Relaxed structures from a DFT study of interstitial H near the interface of amorphous HfO2 on amorphous InGaZn4O7

They can include metastable forms and reference structures, such as a clean host or a free molecule. Learned potentials proposed many of the starting structures, and made any amorphous part.

A periodic cell (Ga11HHf40In11O157Zn44, charge +1), relaxed in r2SCAN:
264
Lattice="11 0 0 0 11 0 0 0 26.5684" pbc="T T T"
O 4.363 8.578 0.179
O 10.949 7.075 0.568
O 2.96 6.437 0.667
In 1.488 2.46 0.81
O 6.745 8.934 0.928
O 9.7 9.469 0.872
Zn 7.337 7.079 1.106
Zn 0.13 10.768 1.05
Zn 5.954 1.703 1.314
O 6.195 5.494 1.32
O 1.355 4.437 1.425
Zn 2.78 8.324 1.42
O 1.818 9.933 1.529
O 5.137 10.925 1.529
In 7.971 10.46 1.611
Zn 4.473 6.086 1.912
O 10.883 1.575 2.03
Zn 3.307 0.002 2.154
Zn 10.126 7.921 2.174
O 7.852 1.388 2.36
O 2.623 1.818 2.468
O 5.491 3.095 2.543
Zn 5.486 9.107 2.525
Zn 6.973 4.264 2.639
Ga 9.33 2.327 2.804
O 8.944 4.109 2.778
O 8.385 7.271 2.787
O 4.147 7.757 2.916
Zn 0.952 5.019 3.113
In 3.786 3.134 3.647
O 0.033 6.564 3.641
O 7.003 9.934 3.59
Zn 1.016 1.859 3.717
O 4.172 5.319 3.89
O 10.238 9.206 3.925
O 4.004 10.587 4.016
H 5.132 5.3 4.146
In 8.914 5.771 4.171
O 1.755 3.671 4.298
Zn 5.799 0.277 4.363
O 10.033 1.9 4.542
Zn 8.206 8.776 4.544
O 6.911 4.965 4.565
O 2.179 8.394 4.596
Ga 3.627 7.102 4.71
Ga 0.393 7.999 4.763
Zn 10.173 10.963 4.752
O 5.031 2.094 5.041
O 1.301 0.344 5.101
Ga 2.752 10.068 5.184
Zn 6.378 3.395 5.51
O 8.258 7.232 5.709
O 5.097 7.469 5.745
O 10.052 5.007 5.835
Zn 1.086 4.756 5.868
Zn 9.604 3.11 6.106
O 8.898 10.391 6.107
O 2.465 6.145 6.164
Zn 6.526 6.204 6.214
O 6.034 10.9 6.376
O 0.115 7.949 6.576
Ga 1.198 1.396 6.653
O 7.799 2.465 6.704
Zn 4.691 1.336 6.777
Zn 5.402 9.063 6.772
Ga 7.717 0.543 6.938
O 0.541 3.081 6.871
O 5.37 4.55 6.903
O 3.307 9.522 6.897
O 2.865 1.163 7.404
In 9.485 6.62 7.351
Zn 10.253 9.607 7.401
Zn 3.719 5.339 7.494
Zn 2.017 7.746 7.537
O 0.037 0.412 7.684
O 7.637 5.573 7.985
In 6.586 3.697 8.449
O 6.368 8.379 8.362
O 5.246 2.056 8.503
Ga 2.682 10.507 8.478
O 7.713 0.321 8.749
Zn 0.667 3.92 8.705
O 10.701 5.594 8.727
O 3.467 6.953 8.821
O 9.419 8.426 8.751
O 1.4 9.191 8.781
O 2.628 4.197 8.863
Zn 3.329 2.403 9.216
Ga 0.239 0.967 9.444
Zn 4.652 8.384 9.463
Zn 5.747 0.59 9.644
In 6.76 6.499 9.645
O 4.202 10.28 9.598
O 2.045 0.822 9.828
O 10.698 2.649 9.803
In 7.727 9.389 9.802
O 5.348 4.939 10.026
In 10.962 8.982 10.336
Zn 8.273 1.391 10.435
O 7.376 3.163 10.415
In 3.286 5.559 10.448
O 10.104 10.918 10.382
Ga 10.31 5.943 10.468
O 8.46 6.154 10.885
O 6.058 8.036 10.871
O 4.093 2.124 11.031
O 0.586 7.136 11.034
O 6.913 0.015 11.096
Zn 5.578 3.394 11.372
In 3.329 0.011 11.535
O 8.957 8.896 11.5
Zn 8.433 4.304 11.651
O 10.434 4.582 11.726
Zn 10.779 2.659 11.771
O 1.581 9.816 11.903
O 2.3 4.613 12.068
O 3.717 6.931 12.07
Zn 2.073 7.982 12.18
O 9.089 1.633 12.29
Zn 9.423 10.663 12.254
Zn 2.749 2.686 12.395
Zn 8.313 7.423 12.562
Ga 5.168 7.974 12.599
O 4.714 9.769 12.588
Zn 6.386 10.798 12.949
O 1.02 1.839 12.963
Zn 0.569 5.46 13.087
O 5.142 4.033 13.167
O 6.56 7.035 13.412
O 3.701 0.965 13.45
O 8.182 4.122 13.564
Zn 3.481 5.127 13.619
Zn 1.046 10.885 13.695
O 6.54 1.633 13.78
O 1.393 7.13 13.768
Ga 8.272 2.29 13.869
O 9.559 6.674 13.881
O 10.216 9.985 13.874
Zn 6.482 5.101 13.979
Zn 10.751 8.136 14.336
O 7.175 9.591 14.272
O 2.948 3.224 14.393
O 10.931 4.276 14.634
Zn 4.077 10.278 14.598
Hf 4.803 2.248 14.678
O 4.526 8.208 14.696
O 2.186 9.729 14.868
Hf 1.136 2.701 14.987
O 9.318 1.529 15.177
Hf 9.279 5.267 15.344
O 3.105 5.764 15.435
Hf 2.583 7.722 15.414
Hf 8.747 10.33 15.371
Hf 6.513 7.846 15.528
O 0.986 0.862 15.6
O 7.263 5.897 15.613
O 4.762 0.688 16.006
O 5.099 3.771 16.034
O 8.47 8.347 16.113
O 8.197 3.759 16.225
O 0.649 7.937 16.154
O 7.533 0.462 16.54
O 10.255 9.996 16.619
O 1.832 3.317 16.812
Hf 1.314 10.274 16.865
O 5.371 6.562 17.01
O 5.87 9.099 17.003
Hf 3.384 4.639 17.12
O 9.813 6.022 17.129
Hf 8.731 2.067 17.219
O 2.907 8.771 17.179
Hf 6.596 4.706 17.373
Hf 10.1 8.027 17.465
Hf 5.84 0.064 17.66
O 1.943 0.691 18.086
O 10.242 3.506 18.067
Hf 4.468 7.914 18.19
O 10.145 1.02 18.296
O 7.235 2.844 18.324
O 2.97 6.222 18.329
Hf 0.902 2.296 18.515
O 4.879 4.255 18.499
O 0.338 9.374 18.641
O 7.674 5.795 18.741
O 8.753 8.645 18.926
O 7.48 0.259 19.008
O 4.722 9.868 18.963
O 5.084 1.474 19.21
O 2.303 3.784 19.231
Hf 9.552 5.095 19.187
O 0.273 6.82 19.328
Hf 9.35 10.591 19.563
O 5.624 7.405 19.836
Hf 4.178 3.208 20.083
Hf 1.831 5.653 20.091
Hf 7.191 1.96 20.307
Hf 7.649 7.674 20.302
O 8.63 3.611 20.385
Hf 1.053 8.746 20.378
O 0.609 1.971 20.515
O 2.731 7.544 20.643
O 2.378 10.287 20.567
Hf 4.34 10.946 20.557
O 10.924 4.651 20.748
O 8.964 1.095 20.851
O 8.959 6.378 20.944
O 5.889 3.388 21.108
O 10.858 10.311 21.056
O 3.317 1.646 21.181
O 3.57 4.981 21.2
O 8.329 9.493 21.299
O 6.147 0.492 21.438
Hf 9.994 2.714 21.567
Hf 4.677 7.339 21.672
Hf 1.564 0.695 21.833
O 4.694 9.413 21.886
O 10.938 7.946 22.072
O 6.693 7.954 22.175
O 1.395 5.9 22.324
Hf 10.204 5.864 22.467
O 7.843 2.493 22.692
O 5.73 5.85 22.666
Hf 6.559 10.011 22.724
Hf 9.861 9.832 22.847
O 1.71 3.205 22.93
O 10.816 1.115 22.95
Hf 6.528 4.029 22.971
O 1.617 9.686 23.007
Hf 2.937 4.625 23.133
O 10.288 3.904 23.213
O 8.264 5.445 23.449
O 3.566 7.291 23.37
Hf 1.536 7.678 23.454
O 4.609 3.432 23.614
O 8.257 10.832 23.597
O 2.344 0.954 23.78
O 8.831 8.213 23.787
Hf 7.097 7.037 24.097
O 5.707 0.544 24.241
Hf 0.511 2.441 24.474
O 10.968 6.678 24.498
O 6.007 8.834 24.529
Hf 7.744 1.478 24.657
O 10.757 9.645 24.745
Hf 4.043 1.833 24.825
O 2.48 5.653 24.85
Zn 9.114 4.114 24.9
O 7.155 3.539 24.982
Hf 1.811 10.392 24.993
O 9.525 2.064 25.125
O 5.588 6.082 25.279
O 2.121 8.373 25.298
O 2.372 2.89 25.547
Hf 3.918 7.151 25.459
Hf 9.846 8.058 25.644
O 10.964 4.085 25.747
O 3.635 10.981 25.769
O 8.181 6.969 25.919
O 0.799 0.848 26.052
Hf 5.527 10.141 26.078
Zn 5.868 4.358 26.259
O 7.215 0.421 26.38
O 5.044 2.58 26.362
Hf 1.086 5.627 26.35

A periodic cell (Ga11HHf40In11O157Zn44, charge -1), relaxed in r2SCAN:
264
Lattice="11 0 0 0 11 0 0 0 26.5684" pbc="T T T"
O 4.392 8.577 0.171
O 2.94 6.417 0.637
O 10.934 7.141 0.569
O 9.686 9.53 0.833
In 1.482 2.521 0.864
Zn 7.285 7.148 1.133
Zn 0.145 10.793 1.061
O 6.693 9.009 1.161
O 6.137 5.575 1.318
Zn 2.799 8.32 1.44
O 1.894 9.98 1.355
O 5.224 0.072 1.507
Zn 5.837 1.917 1.46
O 1.248 4.484 1.487
In 7.978 10.625 1.548
O 7.799 1.686 1.948
O 10.842 1.593 1.976
Zn 4.356 5.909 2.022
Zn 3.363 0.057 2.088
Zn 10.177 8.02 2.209
O 2.612 1.814 2.478
O 5.302 3.352 2.61
O 8.903 4.225 2.635
Ga 9.282 2.451 2.669
Zn 6.91 4.398 2.703
Zn 5.413 9.044 2.68
O 8.439 7.259 2.762
O 4.037 7.692 2.879
Zn 1.416 5.147 3.255
Zn 0.885 1.734 3.727
O 3.394 5.344 3.695
O 0.133 6.539 3.705
O 7.714 10.486 3.693
In 3.664 3.144 3.807
O 10.43 9.264 3.797
O 4.176 10.45 3.894
In 9.073 5.729 4.134
Zn 7.748 8.489 4.194
H 6.101 8.566 4.182
Zn 5.956 0.222 4.344
O 9.848 1.875 4.403
O 1.622 3.465 4.434
Zn 9.524 10.877 4.471
O 7.098 4.864 4.628
Ga 3.548 6.989 4.661
O 2.226 8.379 4.739
Ga 0.409 8.052 4.769
O 5.031 1.995 5.026
O 1.543 0.408 5.066
Ga 2.877 10.077 5.128
Zn 6.324 3.35 5.466
O 8.245 7.213 5.634
Zn 0.991 4.629 5.922
O 10.013 4.933 5.878
O 4.906 7.243 5.889
Zn 9.539 3.012 6.032
Zn 6.518 6.122 6.091
O 2.296 6.018 6.331
O 9.126 10.688 6.328
O 6.12 10.819 6.337
Ga 1.279 1.352 6.621
O 0.066 7.931 6.578
Zn 5.402 8.958 6.71
Zn 4.709 1.19 6.782
O 7.749 2.464 6.757
O 0.392 2.914 6.929
O 5.359 4.465 6.885
O 3.482 9.748 6.863
Ga 7.709 0.562 7.011
In 9.447 6.592 7.3
Zn 10.277 9.588 7.371
O 2.915 1.294 7.489
Zn 3.749 5.321 7.457
Zn 1.869 7.492 7.637
O 0.506 0.127 7.793
O 7.633 5.537 7.967
O 6.375 8.349 8.341
In 6.62 3.637 8.407
Ga 2.628 10.484 8.444
O 5.311 1.985 8.502
Zn 0.655 3.878 8.686
O 10.725 5.596 8.705
O 7.701 0.286 8.814
O 3.54 6.857 8.846
O 9.442 8.399 8.755
O 2.605 4.149 8.9
O 1.611 8.956 8.902
Zn 3.381 2.374 9.189
Zn 4.624 8.374 9.401
Ga 0.308 0.923 9.467
In 6.728 6.464 9.592
O 4.202 10.252 9.6
Zn 5.74 0.53 9.673
O 10.697 2.583 9.792
In 7.735 9.342 9.796
O 2.087 0.756 9.913
O 5.369 4.886 10.039
In 0.002 8.928 10.299
O 7.397 3.133 10.42
In 3.31 5.487 10.447
Ga 10.29 5.915 10.44
O 10.154 10.86 10.372
Zn 8.256 1.358 10.458
O 6.049 7.999 10.839
O 8.441 6.129 10.863
O 4.115 2.111 11.035
O 0.541 7.089 11.098
O 6.917 10.97 11.14
Zn 5.601 3.361 11.365
O 8.956 8.863 11.498
In 3.341 10.959 11.525
Zn 8.426 4.285 11.639
O 10.423 4.546 11.701
Zn 10.783 2.626 11.755
O 1.588 9.765 11.944
O 2.29 4.583 12.079
O 3.726 6.861 12.115
Zn 2.084 7.931 12.183
Zn 9.437 10.617 12.23
O 9.105 1.591 12.296
Zn 2.759 2.652 12.375
Zn 8.316 7.383 12.538
Ga 5.186 7.932 12.542
O 4.71 9.713 12.607
O 1.027 1.817 12.959
Zn 0.573 5.445 13.048
Zn 6.375 10.771 12.97
O 5.154 4.009 13.175
O 3.731 0.928 13.449
O 6.558 7.029 13.413
O 8.19 4.103 13.562
Zn 3.488 5.117 13.61
Zn 1.056 10.851 13.683
O 6.555 1.615 13.796
O 1.398 7.105 13.791
Ga 8.286 2.27 13.864
O 9.555 6.66 13.877
O 10.209 9.967 13.881
Zn 6.488 5.089 13.975
Zn 10.755 8.117 14.329
O 7.157 9.584 14.308
O 2.956 3.195 14.384
O 10.936 4.264 14.622
Zn 4.082 10.25 14.605
Hf 4.81 2.233 14.675
O 4.521 8.199 14.761
O 2.19 9.713 14.886
Hf 1.139 2.683 14.971
O 9.329 1.528 15.188
Hf 9.285 5.251 15.334
O 3.112 5.742 15.44
Hf 2.588 7.702 15.433
Hf 8.751 10.321 15.376
Hf 6.509 7.844 15.534
O 0.992 0.845 15.589
O 7.264 5.89 15.608
O 4.768 0.681 16.018
O 5.098 3.753 16.047
O 8.479 8.34 16.114
O 8.199 3.754 16.23
O 0.649 7.948 16.164
O 7.538 0.463 16.543
O 10.25 9.999 16.635
O 1.832 3.3 16.802
Hf 1.312 10.267 16.862
O 5.385 6.562 17.028
O 5.888 9.098 17.028
Hf 3.386 4.62 17.124
O 9.822 6.019 17.113
Hf 8.731 2.065 17.23
O 2.903 8.769 17.202
Hf 6.603 4.712 17.378
Hf 10.1 8.022 17.472
Hf 5.847 0.069 17.668
O 1.945 0.688 18.08
O 10.252 3.513 18.067
Hf 4.474 7.92 18.199
O 10.158 1.029 18.298
O 7.244 2.858 18.337
O 2.968 6.221 18.313
Hf 0.908 2.295 18.515
O 4.888 4.268 18.508
O 7.69 5.798 18.734
O 0.33 9.379 18.658
O 8.742 8.656 18.913
O 7.497 0.288 19.01
O 4.724 9.879 18.971
O 5.08 1.489 19.204
O 2.314 3.795 19.211
Hf 9.569 5.108 19.185
O 0.263 6.821 19.308
Hf 9.358 10.596 19.572
O 5.636 7.426 19.844
Hf 4.184 3.228 20.094
Hf 1.833 5.665 20.082
Hf 7.21 1.988 20.328
Hf 7.66 7.702 20.318
O 8.652 3.634 20.383
Hf 1.07 8.773 20.389
O 0.637 1.988 20.519
O 2.751 7.562 20.609
O 2.387 10.312 20.572
Hf 4.346 10.972 20.556
O 10.947 4.662 20.736
O 8.988 1.12 20.847
O 8.965 6.397 20.954
O 5.891 3.413 21.113
O 10.88 10.344 21.063
O 3.33 1.667 21.196
O 3.553 4.986 21.198
O 8.362 9.503 21.274
O 6.154 0.513 21.424
Hf 10.022 2.741 21.567
Hf 4.678 7.383 21.678
Hf 1.582 0.712 21.864
O 4.682 9.45 21.902
O 10.952 7.985 22.068
O 6.691 8.016 22.182
O 1.389 5.939 22.315
Hf 10.205 5.898 22.489
O 5.761 5.888 22.61
O 7.838 2.537 22.663
Hf 9.873 9.868 22.848
Hf 6.547 10.062 22.754
O 10.835 1.149 22.951
O 1.713 3.231 22.954
Hf 6.529 4.071 22.983
O 1.654 9.713 23.027
Hf 2.921 4.669 23.145
O 10.285 3.943 23.2
O 3.562 7.268 23.369
O 8.271 5.496 23.481
Hf 1.526 7.703 23.483
O 8.269 10.904 23.515
O 4.607 3.492 23.627
O 2.364 0.982 23.806
O 8.827 8.277 23.786
Hf 7.097 7.098 24.098
O 5.703 0.611 24.206
Hf 0.528 2.456 24.506
O 10.933 6.726 24.49
O 6.026 8.894 24.535
Hf 7.747 1.496 24.65
O 10.781 9.674 24.733
Hf 4.06 1.886 24.849
O 2.414 5.682 24.847
Zn 9.127 4.13 24.9
O 7.171 3.568 24.975
Hf 1.842 10.422 25.041
O 9.532 2.087 25.103
O 5.589 6.099 25.227
O 2.148 8.397 25.304
Hf 3.898 7.136 25.488
O 2.388 2.918 25.589
O 10.966 4.107 25.737
Hf 9.829 8.132 25.669
O 3.672 0.031 25.788
O 8.127 7.1 25.941
O 0.808 0.889 26.042
Hf 5.532 10.164 26.132
O 7.33 0.225 26.195
Zn 5.914 4.42 26.272
O 5.093 2.634 26.366
Hf 1.059 5.651 26.417

A periodic cell (Ga11HHf40In11O157Zn44, charge -1), relaxed in r2SCAN:
264
Lattice="11 0 0 0 11 0 0 0 26.5684" pbc="T T T"
O 4.403 8.62 0.132
O 10.966 7.14 0.526
O 2.967 6.479 0.661
In 1.453 2.538 0.856
O 6.776 8.966 0.927
O 9.719 9.514 0.864
Zn 0.133 10.828 1.044
Zn 7.345 7.093 1.113
O 6.167 5.542 1.273
Zn 2.848 8.38 1.424
O 1.869 9.997 1.378
O 5.178 0.007 1.518
Zn 5.907 1.844 1.504
O 1.266 4.499 1.487
In 7.985 10.518 1.594
O 10.836 1.613 1.999
Zn 4.463 6.042 2.012
Zn 3.317 0.084 2.131
Zn 10.199 7.967 2.155
O 7.795 1.456 2.282
O 2.615 1.88 2.48
O 8.899 4.216 2.472
Zn 5.519 9.161 2.485
Ga 9.258 2.449 2.72
O 5.46 3.265 2.719
O 8.469 7.26 2.751
Zn 6.892 4.535 2.878
O 4.199 7.844 2.877
Zn 1.46 5.191 3.239
O 3.405 5.455 3.601
O 0.15 6.598 3.574
O 7.023 9.951 3.587
Zn 0.937 1.882 3.724
In 3.718 3.231 3.763
H 6.146 5.877 3.852
O 10.213 9.223 3.911
In 9.18 5.687 4.032
O 3.947 10.582 3.987
Zn 5.741 0.196 4.415
Zn 8.195 8.637 4.392
O 9.914 1.936 4.458
O 1.716 3.544 4.456
Ga 3.536 7.099 4.57
O 2.137 8.424 4.553
Zn 10.061 0.003 4.715
Ga 0.362 8.005 4.769
O 7.785 4.258 4.898
O 1.225 0.347 5.095
O 4.941 2.014 5.076
Ga 2.693 10.089 5.176
Zn 6.369 3.192 5.47
Zn 6.499 6.024 5.527
O 8.204 7.107 5.586
O 10.201 5.091 5.832
O 4.896 7.311 5.827
Zn 9.347 3.253 5.93
Zn 1.122 4.668 6.01
O 8.864 10.4 6.113
O 2.373 6.157 6.249
O 5.972 10.808 6.404
O 0.026 7.96 6.566
Ga 1.115 1.383 6.661
O 5.494 4.603 6.724
Zn 4.622 1.25 6.818
Zn 5.33 8.957 6.779
O 7.723 2.344 6.85
O 0.371 3.008 6.924
O 3.271 9.549 6.877
Ga 7.654 0.469 6.981
Zn 4.074 5.804 7.203
In 9.415 6.536 7.293
O 2.791 1.155 7.43
Zn 10.135 9.564 7.377
Zn 1.888 7.625 7.573
O 0.119 0.248 7.733
O 7.784 5.414 8.157
In 6.607 3.652 8.366
O 6.332 8.319 8.355
O 5.199 2.053 8.506
Ga 2.616 10.461 8.473
Zn 0.515 3.857 8.735
O 10.713 5.63 8.732
O 7.664 0.225 8.788
O 3.526 6.921 8.793
O 9.363 8.38 8.76
O 1.47 9.04 8.879
O 2.426 4.074 9.037
Zn 3.269 2.372 9.21
Ga 0.201 0.911 9.458
Zn 4.629 8.382 9.474
In 6.743 6.444 9.6
O 4.175 10.271 9.592
Zn 5.721 0.595 9.663
O 10.518 2.544 9.817
In 7.673 9.336 9.831
O 1.998 0.761 9.862
O 5.323 4.889 9.982
In 10.91 8.918 10.311
Zn 8.276 1.368 10.417
O 7.339 3.109 10.424
In 3.255 5.479 10.362
O 10.085 10.848 10.403
Ga 10.246 5.916 10.459
O 8.413 6.126 10.935
O 6.061 7.993 10.857
O 4.065 2.078 11.045
O 6.883 0.006 11.124
O 0.493 7.105 11.12
Zn 5.552 3.368 11.331
O 8.906 8.863 11.526
In 3.306 10.984 11.534
Zn 8.397 4.254 11.629
O 10.406 4.538 11.708
Zn 10.743 2.616 11.771
O 1.572 9.793 11.949
O 3.698 6.903 12.012
O 2.285 4.618 12.093
Zn 2.058 7.949 12.157
O 9.069 1.588 12.316
Zn 9.379 10.62 12.256
Zn 2.728 2.69 12.371
Ga 5.149 7.937 12.546
Zn 8.279 7.375 12.565
O 4.693 9.725 12.583
O 1.014 1.829 12.961
Zn 0.58 5.446 13.032
Zn 6.353 10.782 12.957
O 5.137 4.009 13.154
O 6.511 7.022 13.428
O 3.711 0.926 13.473
O 8.177 4.105 13.569
Zn 3.483 5.122 13.6
Zn 1.034 10.862 13.684
O 6.535 1.611 13.814
O 1.393 7.122 13.78
Ga 8.262 2.273 13.876
O 9.532 6.676 13.9
O 10.195 9.973 13.886
Zn 6.471 5.076 13.981
Zn 10.747 8.124 14.316
O 7.143 9.586 14.294
O 2.946 3.204 14.385
O 10.934 4.278 14.623
Zn 4.063 10.256 14.602
Hf 4.793 2.233 14.677
O 4.495 8.212 14.739
O 2.169 9.726 14.895
Hf 1.131 2.696 14.974
O 9.311 1.532 15.197
Hf 9.278 5.253 15.332
O 3.112 5.755 15.427
Hf 2.567 7.712 15.427
Hf 8.729 10.325 15.374
Hf 6.491 7.843 15.527
O 0.972 0.861 15.595
O 7.256 5.893 15.611
O 4.747 0.697 16.035
O 5.101 3.771 16.036
O 8.449 8.351 16.124
O 8.192 3.759 16.239
O 0.631 7.947 16.159
O 7.52 0.468 16.542
O 10.233 10.004 16.63
O 1.833 3.314 16.804
Hf 1.297 10.278 16.86
O 5.373 6.569 17.02
O 5.857 9.106 17.011
Hf 3.389 4.633 17.111
O 9.809 6.024 17.117
Hf 8.723 2.064 17.232
O 2.885 8.774 17.203
Hf 6.601 4.719 17.377
Hf 10.082 8.031 17.461
Hf 5.834 0.074 17.666
O 1.94 0.693 18.08
O 10.251 3.516 18.066
Hf 4.46 7.928 18.193
O 10.156 1.034 18.297
O 7.239 2.869 18.341
O 2.964 6.223 18.307
Hf 0.908 2.303 18.514
O 4.884 4.269 18.5
O 0.316 9.388 18.649
O 7.685 5.817 18.746
O 8.739 8.663 18.919
O 7.498 0.298 19.004
O 4.726 9.879 18.978
O 5.081 1.489 19.209
O 2.314 3.795 19.221
Hf 9.571 5.111 19.183
O 0.274 6.83 19.311
Hf 9.358 10.602 19.567
O 5.631 7.417 19.829
Hf 4.185 3.228 20.088
Hf 1.839 5.668 20.081
Hf 7.21 1.99 20.324
Hf 7.657 7.678 20.295
O 8.652 3.638 20.38
Hf 1.069 8.774 20.371
O 0.636 1.992 20.519
O 2.755 7.57 20.602
O 2.392 10.312 20.573
Hf 4.353 10.97 20.565
O 10.951 4.667 20.733
O 8.988 1.121 20.847
O 8.981 6.4 20.944
O 5.891 3.409 21.115
O 10.88 10.346 21.054
O 3.334 1.668 21.196
O 3.572 5.001 21.189
O 8.348 9.514 21.284
O 6.163 0.516 21.431
Hf 10.018 2.743 21.567
Hf 4.687 7.371 21.665
Hf 1.586 0.717 21.858
O 4.707 9.44 21.896
O 10.964 7.992 22.055
O 6.705 7.983 22.159
O 1.406 5.944 22.31
Hf 10.223 5.898 22.477
O 5.751 5.874 22.616
O 7.855 2.535 22.662
Hf 6.598 10.035 22.714
Hf 9.889 9.87 22.846
O 10.841 1.159 22.948
O 1.739 3.259 22.959
Hf 6.542 4.063 22.98
O 1.643 9.734 23.025
Hf 2.96 4.686 23.143
O 10.303 3.946 23.198
O 3.571 7.275 23.361
O 8.276 5.482 23.454
Hf 1.544 7.718 23.463
O 8.286 10.892 23.546
O 4.623 3.486 23.645
O 2.361 1.004 23.807
O 8.841 8.267 23.768
Hf 7.107 7.077 24.093
O 5.73 0.61 24.241
Hf 0.547 2.473 24.491
O 10.957 6.729 24.463
O 6.067 8.901 24.504
Hf 7.763 1.501 24.657
O 10.778 9.684 24.739
Hf 4.068 1.899 24.886
Zn 9.141 4.142 24.905
O 2.459 5.678 24.861
O 7.176 3.564 24.972
Hf 1.846 10.436 25.036
O 9.548 2.107 25.105
O 5.598 6.111 25.222
O 2.153 8.408 25.285
Hf 3.916 7.156 25.481
O 2.403 2.926 25.604
Hf 9.847 8.108 25.637
O 10.994 4.118 25.732
O 3.675 0.034 25.772
O 8.182 7.019 25.905
O 0.81 0.903 26.042
Hf 5.573 10.194 26.067
O 7.321 0.353 26.295
Zn 5.934 4.394 26.28
O 5.11 2.601 26.427
Hf 1.1 5.652 26.413
